Relaxed structures from a DFT study of these cases:
- a Si vacancy with added 2 H near the interface of Si3N4 on Si(001)
- a Si vacancy near the interface of Si3N4 on Si(001)

They can include metastable forms and reference structures, such as a clean host or a free molecule. Learned potentials proposed many of the starting structures, and made any amorphous part.

A periodic cell (H18N72Si162, charge -3, net moment 1 μB), relaxed in r2SCAN:
252
Lattice="11.5491 0 0 0 11.5491 0 0.5542 0.4135 28.1478" pbc="T T T"
N 6.865 3.538 0.024
Si 6.57 8.953 0.045
N 11.404 5.034 0.076
N 6.564 10.641 0.12
H 0.133 5.984 0.289
N 4.043 3.938 0.454
N 4.164 0.227 0.568
Si 9.719 0.461 0.797
Si 9.929 4.566 0.98
Si 9.725 8.469 0.969
Si 2.485 3.471 1.142
Si 5.644 3.808 1.213
Si 2.555 11.528 1.24
Si 2.822 7.741 1.331
Si 5.653 11.423 1.413
Si 5.217 7.844 1.549
Si 9.971 2.378 2.219
Si 2.133 5.678 2.345
Si 9.776 6.398 2.376
Si 5.888 5.818 2.512
Si 9.637 10.211 2.478
Si 5.995 1.93 2.579
Si 2.171 9.653 2.584
Si 2.271 1.82 2.704
Si 5.723 9.69 2.932
Si 8.037 2.181 3.73
Si 0.193 6.072 3.702
Si 0.206 2.169 3.791
Si 7.877 6.064 3.774
Si 0.105 9.902 3.772
Si 3.971 5.788 3.896
Si 7.832 9.865 3.955
Si 4.147 1.948 4.061
Si 3.849 9.749 4.23
Si 0.187 4.13 5.12
Si 7.935 4.099 5.13
Si 0.172 7.941 5.145
Si 0.169 0.247 5.199
Si 7.897 0.289 5.23
Si 7.859 7.901 5.244
Si 4.05 3.946 5.314
Si 3.953 7.717 5.334
Si 4.009 0.141 5.502
Si 9.834 4.091 6.533
Si 9.813 0.212 6.605
Si 2.065 4.052 6.581
Si 6.025 4.053 6.576
Si 2.019 7.864 6.628
Si 5.94 7.854 6.612
Si 9.815 7.875 6.555
Si 2.015 0.225 6.698
Si 6.018 0.209 6.694
Si 9.816 2.183 7.931
Si 9.814 9.793 7.932
Si 2.043 2.175 8.003
Si 5.98 2.168 7.996
Si 2.052 5.954 7.984
Si 5.974 5.952 7.982
Si 9.816 5.982 7.961
Si 2.066 9.79 7.986
Si 5.98 9.777 7.984
Si 4.012 2.179 9.317
Si 7.916 2.182 9.334
Si 4.011 5.975 9.31
Si 7.89 5.965 9.348
Si 4.022 9.809 9.313
Si 7.91 9.769 9.328
Si 11.687 2.184 9.368
Si 11.713 5.956 9.375
Si 11.704 9.786 9.354
Si 4.022 0.209 10.616
Si 7.901 0.202 10.599
Si 11.726 0.208 10.642
Si 4 4.091 10.71
Si 4.019 7.883 10.705
Si 7.877 7.868 10.745
Si 7.862 4.082 10.765
Si 11.738 4.081 10.787
Si 11.733 7.87 10.758
Si 5.978 0.321 11.918
Si 2.1 0.33 11.976
Si 9.802 11.718 11.979
Si 5.899 4.038 12.098
Si 9.8 4.051 12.121
Si 9.8 7.797 12.123
Si 2.126 7.908 12.136
Si 5.924 7.895 12.109
Si 2.13 4.049 12.151
Si 9.798 9.785 13.349
Si 2.115 9.967 13.336
Si 5.949 9.968 13.279
Si 5.604 2.1 13.411
Si 9.798 2.06 13.358
Si 2.434 2.124 13.483
Si 5.864 5.959 13.513
Si 9.807 5.912 13.609
Si 2.168 5.986 13.562
Si 0.297 2.031 14.516
Si 7.725 2.011 14.451
Si 4.053 10.385 14.632
Si 7.853 9.77 14.663
Si 11.727 9.807 14.695
Si 7.78 5.829 14.903
Si 11.799 5.91 14.978
Si 4.037 6.056 15.055
Si 4.119 8.419 15.878
Si 7.822 11.743 15.917
Si 11.676 11.753 15.989
Si 7.825 3.695 16.052
Si 11.775 3.753 16.089
Si 7.757 7.866 16.108
Si 11.851 7.982 16.214
Si 4.019 0.668 16.288
Si 3.986 3.111 16.583
Si 9.698 0.685 17.246
Si 9.801 3.154 17.227
H 9.605 9.785 17.154
Si 9.736 8.29 17.267
Si 5.888 8.528 17.424
Si 2.374 8.681 17.37
Si 6.028 11.665 17.442
Si 1.988 11.765 17.435
Si 6.172 3.091 17.664
Si 1.826 3.177 17.768
N 6.082 10.086 18.218
N 2.104 10.215 18.283
N 1.497 1.547 18.545
N 6.43 1.456 18.534
N 2.776 7.421 18.529
H 6.321 6.558 18.618
N 5.656 7.327 18.679
N 9.807 3.973 18.863
N 6.662 4.28 18.94
H 11.586 7.154 18.889
H 6.854 10.038 18.894
N 1.353 4.453 18.954
N 4.031 5.075 19.436
Si 4.186 6.804 19.361
Si 9.9 11.148 19.38
Si 1.364 7.311 19.514
N 11.113 9.882 19.454
Si 9.815 8.694 19.578
Si 8.237 4.039 19.665
Si 11.333 4.206 19.743
Si 1.229 10.121 19.791
Si 0.698 1.308 20.091
N 8.719 10.043 20.089
Si 6.467 1.648 20.246
Si 5.381 4.26 20.158
Si 2.485 4.865 20.238
N 10.592 0.801 20.341
H 9.976 1.591 20.502
N 1.617 8.701 20.554
N 7.843 2.614 20.663
N 5.126 2.665 20.699
N 0.457 2.879 20.674
N 1.762 6.307 20.795
H 4.005 10.209 20.881
N 1.553 11.493 20.85
N 9.312 7.753 20.985
H 6.134 8.654 21.038
N 8.399 5.048 21.081
N 4.171 7.157 21.164
N 10.963 5.059 21.26
N 6.018 0.54 21.544
Si 2.587 7.696 21.508
H 6.518 5.765 21.563
Si 8.356 9.203 21.573
N 5.792 5.064 21.651
Si 9.607 6.141 21.662
N 6.628 9.193 21.75
N 3.093 4.354 21.806
N 3.995 10.382 21.889
Si 11.248 3.491 22.046
Si 8.295 3.606 22.007
Si 4.892 1.774 22.15
Si 4.298 5.683 22.179
Si 2.649 11.454 22.222
Si 5.71 10.552 22.295
N 3.176 1.553 22.369
N 9.783 2.809 22.419
H 11.603 8.707 22.408
Si 2.509 3.091 22.824
H 11.033 11.565 22.795
N 11.321 7.973 23.048
N 2.427 8.063 23.103
N 0.825 3.036 23.22
N 8.972 9.54 23.218
N 9.298 6.413 23.411
N 7.977 3.813 23.729
N 5.444 2.021 23.817
Si 9.825 8.085 23.81
N 2.113 10.826 23.816
N 10.903 11.521 23.807
N 8.228 0.943 23.862
Si 9.098 2.422 23.918
N 4.232 5.932 23.897
Si 1.116 7.423 23.919
N 6.06 10.807 24.01
N 1.367 5.78 24.081
H 4.451 7.915 24.233
Si 9.238 11.077 24.166
Si 2.679 9.233 24.305
Si 6.591 0.87 24.436
N 3.089 3.517 24.367
H 0.604 5.263 24.506
Si 8.401 5.331 24.476
Si 2.837 5.192 24.725
N 4.31 8.808 24.698
Si 11.982 2.734 24.837
Si 0.811 11.531 24.768
N 7.05 6.302 24.886
Si 5.503 5.633 25.004
N 10.275 2.501 25.088
Si 4.473 2.788 25.06
N 1.415 8.419 25.321
Si 5.562 9.76 25.29
N 1.298 1.48 25.532
N 10.105 8.393 25.544
N 5.246 4.134 25.783
N 8.819 10.832 25.849
N 11.951 4.079 25.898
N 9.126 4.893 26.013
N 11.902 10.706 26.142
N 6.583 1.001 26.184
N 3.933 1.726 26.31
Si 10.312 3.724 26.253
N 6.989 8.837 26.281
Si 11.674 9.028 26.254
Si 8.828 9.22 26.347
Si 6.771 7.074 26.44
N 2.821 5.333 26.47
N 4.753 10.572 26.523
N 5.196 6.515 26.559
Si 2.313 1.715 26.935
Si 5.044 0.629 26.998
H 4.041 10.035 27
Si 8.011 11.935 27.025
Si 1.424 4.575 27.149
Si 4.447 5.059 27.059
H 10.269 3.267 27.639
Si 8.593 5.089 27.681
N 7.794 6.585 27.686
Si 12.005 11.074 27.821
N 9.045 1.328 27.889
N 2.066 3.183 27.929
H 2.998 8.345 28.047
N 11.611 9.243 28.022
N 2.047 11.883 27.992
H 7.758 2.983 28.121
H 8.382 7.316 28.075
N 8.851 9.001 28.058

A periodic cell (H18N72Si162, charge -2), relaxed in r2SCAN:
252
Lattice="11.5491 0 0 0 11.5491 0 0.5542 0.4135 28.1478" pbc="T T T"
N 6.86 3.531 0.025
N 11.4 5.029 0.073
Si 6.57 8.948 0.052
N 6.559 10.636 0.118
H 0.133 5.976 0.294
N 4.042 3.935 0.453
N 4.162 0.222 0.564
Si 9.717 0.456 0.802
Si 9.928 4.557 0.981
Si 9.726 8.463 0.972
Si 2.482 3.468 1.146
Si 5.643 3.803 1.218
Si 2.553 11.525 1.241
Si 2.82 7.735 1.339
Si 5.65 11.419 1.414
Si 5.217 7.837 1.556
Si 9.969 2.368 2.229
Si 2.131 5.672 2.355
Si 9.775 6.388 2.379
Si 5.888 5.81 2.521
Si 9.637 10.203 2.484
Si 5.992 1.922 2.587
Si 2.17 9.649 2.589
Si 2.268 1.814 2.709
Si 5.722 9.686 2.937
Si 8.036 2.168 3.743
Si 0.189 6.061 3.713
Si 0.203 2.155 3.804
Si 7.878 6.054 3.784
Si 0.103 9.893 3.782
Si 3.969 5.779 3.904
Si 7.832 9.856 3.964
Si 4.144 1.937 4.069
Si 3.847 9.741 4.235
Si 0.183 4.117 5.131
Si 7.933 4.088 5.141
Si 0.164 0.232 5.219
Si 7.897 0.275 5.249
Si 0.168 7.932 5.156
Si 4.047 3.936 5.322
Si 3.95 7.708 5.341
Si 7.858 7.892 5.256
Si 4.006 0.13 5.513
Si 9.83 4.076 6.548
Si 9.81 0.192 6.635
Si 2.062 4.04 6.59
Si 6.021 4.04 6.587
Si 5.937 7.843 6.622
Si 2.016 7.852 6.637
Si 9.813 7.866 6.572
Si 2.013 0.21 6.715
Si 6.014 0.195 6.711
Si 2.04 2.163 8.016
Si 5.975 2.157 8.01
Si 9.812 2.17 7.954
Si 2.049 5.941 7.993
Si 5.97 5.941 7.992
Si 9.814 5.968 7.975
Si 2.062 9.772 8.003
Si 5.974 9.759 8
Si 9.809 9.768 7.976
Si 4.007 2.166 9.332
Si 4.007 5.957 9.32
Si 4.017 9.787 9.331
Si 7.906 2.17 9.354
Si 11.689 2.171 9.387
Si 11.713 5.937 9.387
Si 7.885 5.951 9.36
Si 7.89 9.748 9.366
Si 11.714 9.764 9.391
Si 4.016 0.19 10.624
Si 7.887 0.192 10.622
Si 11.728 0.195 10.666
Si 3.995 4.08 10.727
Si 4.013 7.854 10.726
Si 7.854 4.076 10.781
Si 11.738 4.069 10.807
Si 7.861 7.834 10.782
Si 11.738 7.832 10.792
Si 5.957 0.302 11.94
Si 2.108 0.304 11.998
Si 9.794 11.714 11.99
Si 5.89 4.001 12.118
Si 9.794 4.042 12.13
Si 9.796 7.792 12.145
Si 2.132 4.002 12.178
Si 2.139 7.863 12.18
Si 5.898 7.851 12.154
Si 2.114 9.93 13.345
Si 5.945 9.934 13.285
Si 5.541 2.08 13.437
Si 9.785 2.058 13.367
Si 9.796 9.785 13.363
Si 2.484 2.085 13.516
Si 2.149 5.92 13.63
Si 5.86 5.894 13.582
Si 9.796 5.904 13.617
Si 7.693 1.999 14.431
Si 0.305 2.014 14.493
Si 4.054 10.297 14.63
Si 7.848 9.772 14.669
Si 11.726 9.82 14.706
Si 7.79 5.828 14.937
Si 11.767 5.915 15.008
Si 4.022 6.053 15.181
Si 4.125 8.391 15.94
Si 7.8 11.749 15.918
Si 7.811 3.681 16.032
Si 11.699 11.769 16.007
Si 4.047 0.644 16.125
Si 11.729 3.738 16.056
Si 7.759 7.877 16.123
Si 11.836 8 16.224
Si 9.688 0.669 17.233
Si 9.777 3.125 17.235
H 9.592 9.8 17.162
Si 9.729 8.307 17.283
Si 2.07 0.257 17.39
Si 3.973 4.204 17.368
Si 5.91 8.562 17.449
Si 2.352 8.718 17.373
Si 5.964 11.681 17.391
Si 6.163 3.148 17.654
Si 1.757 3.268 17.753
N 6.096 10.122 18.23
N 2.114 10.252 18.276
N 6.32 1.515 18.489
N 1.599 1.626 18.518
N 2.757 7.429 18.519
H 6.37 6.636 18.74
N 5.645 7.348 18.692
N 9.792 3.976 18.861
N 6.68 4.314 18.944
N 1.274 4.529 18.934
H 11.559 7.179 18.883
H 6.899 10.097 18.871
N 3.999 5.036 19.259
Si 4.166 6.846 19.345
N 11.12 9.889 19.446
Si 9.916 11.16 19.366
Si 1.336 7.338 19.501
Si 9.815 8.709 19.592
Si 8.238 4.048 19.67
Si 11.291 4.233 19.75
Si 1.234 10.148 19.775
Si 0.756 1.352 20.051
Si 5.399 4.256 20.143
N 8.741 10.071 20.114
Si 6.441 1.658 20.214
Si 2.404 4.879 20.232
N 10.646 0.851 20.252
H 10.025 1.64 20.393
N 1.617 8.723 20.536
N 7.83 2.61 20.639
N 5.113 2.683 20.691
N 0.493 2.919 20.66
N 1.725 6.328 20.786
N 1.572 11.522 20.822
H 4.018 10.259 20.852
N 9.301 7.757 20.987
H 6.172 8.726 20.957
N 8.389 5.042 21.092
N 4.129 7.117 21.123
N 10.943 5.063 21.27
N 6.006 0.549 21.514
H 6.498 5.796 21.511
Si 2.562 7.711 21.497
N 5.76 5.107 21.591
Si 8.362 9.216 21.586
Si 9.591 6.147 21.675
N 6.63 9.204 21.733
N 3.097 4.368 21.753
N 3.996 10.386 21.867
Si 11.249 3.488 22.041
Si 8.305 3.585 21.998
Si 4.896 1.777 22.145
Si 4.279 5.689 22.177
Si 2.653 11.461 22.209
N 3.18 1.563 22.349
Si 5.71 10.559 22.284
N 9.79 2.78 22.396
H 11.598 8.738 22.444
Si 2.512 3.096 22.8
H 11.034 11.566 22.793
N 11.32 7.971 23.044
N 2.432 8.065 23.093
N 0.832 3.044 23.208
N 8.972 9.535 23.228
N 9.299 6.412 23.418
N 7.989 3.803 23.714
N 5.45 2.02 23.806
Si 9.827 8.081 23.821
N 2.114 10.829 23.798
N 10.905 11.517 23.805
N 8.233 0.936 23.857
Si 9.108 2.41 23.908
N 4.234 5.932 23.883
Si 1.119 7.425 23.916
N 6.062 10.808 23.996
N 1.373 5.781 24.067
H 4.457 7.918 24.217
Si 9.241 11.072 24.173
N 3.103 3.525 24.334
Si 2.683 9.238 24.298
Si 6.597 0.868 24.435
H 0.61 5.265 24.496
Si 8.402 5.321 24.477
Si 2.838 5.192 24.724
N 4.316 8.811 24.678
Si 11.992 2.737 24.829
Si 0.816 11.532 24.765
N 7.051 6.294 24.879
Si 5.503 5.634 25.002
N 10.286 2.503 25.073
Si 4.475 2.786 25.051
N 1.42 8.424 25.312
Si 5.568 9.76 25.283
N 1.307 1.482 25.521
N 10.11 8.392 25.548
N 5.243 4.133 25.774
N 11.956 4.082 25.888
N 8.821 10.829 25.851
N 9.123 4.878 26.011
N 11.91 10.707 26.139
N 6.584 0.998 26.179
Si 10.317 3.718 26.249
N 3.933 1.727 26.301
N 6.99 8.833 26.274
Si 11.679 9.03 26.255
Si 6.773 7.071 26.436
Si 8.829 9.217 26.352
N 2.822 5.326 26.463
N 4.749 10.573 26.509
N 5.195 6.513 26.55
Si 2.315 1.714 26.935
Si 5.043 0.628 26.994
H 4.053 10.027 27
Si 8.01 11.932 27.028
Si 1.423 4.573 27.148
Si 4.448 5.055 27.058
H 10.284 3.251 27.631
Si 8.591 5.079 27.682
N 7.795 6.578 27.678
Si 12.005 11.074 27.822
N 9.044 1.325 27.891
N 2.066 3.181 27.927
N 11.61 9.242 28.02
N 2.047 11.882 27.989
H 7.755 2.977 28.126
H 8.378 7.309 28.076
H 2.997 8.334 28.054
N 8.85 8.996 28.061

A periodic cell (H18N72Si162, charge -2), relaxed in r2SCAN:
252
Lattice="11.5491 0 0 0 11.5491 0 0.5542 0.4135 28.1478" pbc="T T T"
N 6.867 3.538 0.022
Si 6.57 8.953 0.041
N 11.406 5.033 0.079
N 6.565 10.641 0.118
H 0.129 5.988 0.279
N 4.045 3.94 0.455
N 4.166 0.228 0.568
Si 9.72 0.462 0.793
Si 9.929 4.568 0.976
Si 9.725 8.469 0.966
Si 2.487 3.468 1.14
Si 5.647 3.808 1.21
Si 2.556 11.527 1.237
Si 2.827 7.739 1.327
Si 5.656 11.423 1.41
Si 5.222 7.844 1.548
Si 9.974 2.378 2.214
Si 2.138 5.677 2.341
Si 9.78 6.399 2.373
Si 5.895 5.818 2.509
Si 9.641 10.211 2.476
Si 6 1.93 2.576
Si 2.176 9.651 2.58
Si 2.276 1.818 2.702
Si 5.729 9.69 2.931
Si 8.044 2.181 3.726
Si 0.199 6.072 3.697
Si 0.211 2.17 3.785
Si 7.885 6.067 3.774
Si 0.11 9.901 3.766
Si 3.977 5.788 3.891
Si 7.839 9.865 3.954
Si 4.154 1.947 4.057
Si 3.854 9.75 4.225
Si 0.195 4.131 5.113
Si 7.944 4.099 5.124
Si 0.183 7.941 5.138
Si 0.178 0.246 5.191
Si 7.906 0.29 5.226
Si 7.871 7.904 5.246
Si 4.059 3.946 5.308
Si 3.962 7.717 5.327
Si 4.017 0.141 5.498
Si 9.844 4.092 6.526
Si 9.826 0.21 6.597
Si 2.074 4.054 6.571
Si 6.034 4.054 6.569
Si 2.029 7.865 6.62
Si 5.948 7.858 6.606
Si 9.834 7.878 6.554
Si 2.023 0.225 6.691
Si 6.027 0.21 6.688
Si 9.829 2.181 7.92
Si 9.842 9.797 7.936
Si 2.053 2.176 7.993
Si 5.992 2.17 7.988
Si 2.063 5.954 7.974
Si 5.984 5.956 7.972
Si 9.829 5.98 7.96
Si 2.078 9.79 7.979
Si 5.992 9.779 7.977
Si 4.022 2.181 9.303
Si 7.931 2.177 9.32
Si 4.022 5.982 9.296
Si 7.899 5.965 9.339
Si 4.032 9.809 9.304
Si 7.929 9.759 9.312
Si 11.7 2.186 9.359
Si 11.728 5.96 9.371
Si 0.185 9.799 9.368
Si 4.042 0.21 10.602
Si 7.941 0.19 10.574
Si 0.216 0.231 10.661
Si 4.009 4.098 10.69
Si 7.876 4.076 10.748
Si 4.032 7.884 10.698
Si 7.895 7.864 10.737
Si 11.738 4.08 10.775
Si 11.749 7.872 10.76
Si 6.013 0.273 11.876
Si 2.155 0.349 12.01
Si 9.825 11.71 11.975
Si 5.905 4.031 12.076
Si 2.139 4.083 12.13
Si 9.804 4.06 12.114
Si 9.813 7.8 12.118
Si 2.145 7.918 12.136
Si 5.939 7.884 12.096
Si 5.646 2.055 13.335
Si 9.791 2.062 13.332
Si 9.811 9.783 13.349
Si 5.969 9.947 13.272
Si 2.128 9.969 13.343
Si 2.424 2.196 13.504
Si 5.887 5.943 13.497
Si 9.815 5.918 13.604
Si 2.17 5.995 13.567
Si 0.286 2.049 14.54
Si 7.719 2 14.468
Si 4.074 10.344 14.625
Si 7.867 9.761 14.664
Si 11.736 9.81 14.695
Si 7.793 5.832 14.898
Si 11.8 5.923 14.981
Si 4.059 6.02 15.03
Si 4.131 8.386 15.896
Si 7.832 11.731 15.925
Si 7.819 3.704 16.049
Si 11.676 11.757 15.989
Si 11.752 3.772 16.098
Si 7.764 7.863 16.112
Si 11.854 7.99 16.217
Si 4.036 0.644 16.267
Si 3.913 3.109 16.56
H 9.606 9.786 17.143
Si 9.787 3.159 17.236
Si 9.703 0.688 17.254
Si 9.74 8.293 17.271
Si 5.899 8.521 17.439
Si 2.375 8.681 17.373
Si 6.03 11.66 17.441
Si 1.988 11.772 17.435
Si 6.155 3.111 17.649
Si 1.79 3.178 17.778
N 6.085 10.085 18.221
N 2.106 10.222 18.275
N 1.488 1.548 18.545
N 6.387 1.477 18.516
N 2.775 7.42 18.526
H 6.325 6.556 18.642
N 5.656 7.322 18.687
N 9.794 3.978 18.861
N 6.645 4.284 18.934
H 11.587 7.156 18.88
H 6.852 10.04 18.903
N 1.34 4.457 18.954
N 4.02 5.073 19.429
Si 4.182 6.802 19.367
N 11.114 9.885 19.445
Si 9.899 11.148 19.391
Si 1.361 7.313 19.513
Si 9.813 8.697 19.582
Si 8.223 4.044 19.663
Si 11.32 4.21 19.748
Si 1.229 10.125 19.79
Si 0.693 1.309 20.099
N 8.717 10.045 20.089
Si 6.449 1.656 20.24
Si 5.368 4.263 20.162
Si 2.475 4.866 20.241
N 10.588 0.802 20.348
H 9.971 1.586 20.532
N 1.618 8.705 20.546
N 7.83 2.616 20.652
N 5.111 2.668 20.696
N 0.45 2.882 20.672
N 1.753 6.31 20.794
N 1.553 11.495 20.847
H 4.001 10.219 20.877
N 9.306 7.753 20.98
H 6.127 8.65 21.04
N 8.389 5.048 21.077
N 4.164 7.155 21.163
N 10.953 5.06 21.26
N 6.008 0.542 21.533
Si 2.582 7.699 21.509
N 5.783 5.067 21.65
H 6.512 5.766 21.565
Si 8.351 9.203 21.576
Si 9.598 6.142 21.663
N 6.623 9.196 21.745
N 3.086 4.355 21.805
N 3.991 10.382 21.886
Si 11.241 3.492 22.049
Si 8.288 3.604 22.004
Si 4.884 1.775 22.151
Si 4.291 5.684 22.184
Si 2.647 11.454 22.226
Si 5.705 10.554 22.293
N 3.169 1.555 22.368
N 9.775 2.805 22.41
H 11.6 8.723 22.427
Si 2.503 3.091 22.827
H 11.03 11.567 22.793
N 11.316 7.971 23.044
N 2.422 8.065 23.102
N 0.818 3.037 23.219
N 8.97 9.54 23.216
N 9.293 6.414 23.408
N 7.973 3.814 23.724
N 5.441 2.022 23.814
Si 9.822 8.084 23.811
N 2.108 10.826 23.815
N 10.9 11.522 23.805
N 8.224 0.942 23.858
Si 9.093 2.422 23.915
N 4.227 5.934 23.898
Si 1.111 7.422 23.918
N 6.056 10.809 24.006
N 1.362 5.779 24.081
H 4.448 7.915 24.232
Si 9.235 11.078 24.165
Si 2.675 9.232 24.306
Si 6.588 0.871 24.435
N 3.084 3.518 24.367
H 0.599 5.263 24.508
Si 8.396 5.332 24.474
Si 2.832 5.193 24.728
N 4.307 8.809 24.694
Si 11.978 2.734 24.838
Si 0.807 11.531 24.768
N 7.046 6.304 24.883
Si 5.499 5.635 25.004
N 10.27 2.505 25.084
Si 4.471 2.789 25.059
N 1.412 8.419 25.32
Si 5.56 9.761 25.288
N 1.295 1.48 25.531
N 10.102 8.393 25.543
N 5.243 4.135 25.782
N 8.817 10.833 25.846
N 11.948 4.077 25.899
N 9.123 4.896 26.009
N 11.898 10.706 26.141
N 6.582 1.002 26.182
N 3.931 1.726 26.309
Si 10.307 3.726 26.25
N 6.987 8.838 26.28
Si 11.671 9.028 26.253
Si 8.827 9.221 26.345
Si 6.769 7.075 26.439
N 2.818 5.333 26.472
N 4.753 10.573 26.523
N 5.193 6.517 26.559
Si 2.312 1.715 26.934
Si 5.043 0.63 26.996
H 4.038 10.036 26.996
Si 8.011 11.936 27.022
Si 1.422 4.574 27.15
Si 4.446 5.06 27.059
H 10.258 3.267 27.635
Si 8.592 5.091 27.678
N 7.79 6.586 27.685
Si 12.006 11.072 27.819
N 9.044 1.328 27.889
N 2.065 3.182 27.93
H 3.002 8.341 28.044
N 11.612 9.242 28.022
N 2.046 11.882 27.991
H 7.76 2.983 28.118
H 8.38 7.318 28.072
N 8.851 9.001 28.056
